Relaxed structures from a DFT study of the gas-phase oxidative addition Ir(acac)(CO)2 + CH4 → IrH(acac)(CH3)(CO)2; acac: acetylacetonate

They can include metastable forms and fragments. Learned potentials proposed many of the starting structures.

A free molecule (8 C, 11 H, 1 Ir and 4 O atoms, singlet), relaxed in ωB97X-D3(BJ):
24
pbc="F F F"
Ir 0.162 1.226 1.285
C -1.626 0.222 1.718
H -1.43 -0.861 1.789
H -2.32 0.4 0.883
H -2.127 0.54 2.644
C 1.459 -2.718 -0.262
H 1.308 -3.227 -1.223
H 2.537 -2.636 -0.054
H 1.016 -3.322 0.545
C 0.845 -1.338 -0.229
O 1.033 -0.697 0.845
C 0.134 -0.881 -1.361
H 0.064 -1.566 -2.206
C -0.469 0.373 -1.519
C -1.158 0.702 -2.822
H -0.72 1.622 -3.238
H -2.22 0.909 -2.619
H -1.077 -0.109 -3.557
O -0.513 1.322 -0.665
C 0.554 1.176 3.095
O 0.754 1.137 4.218
C 1.766 2.26 0.738
O 2.651 2.902 0.435
H -0.623 2.562 1.558
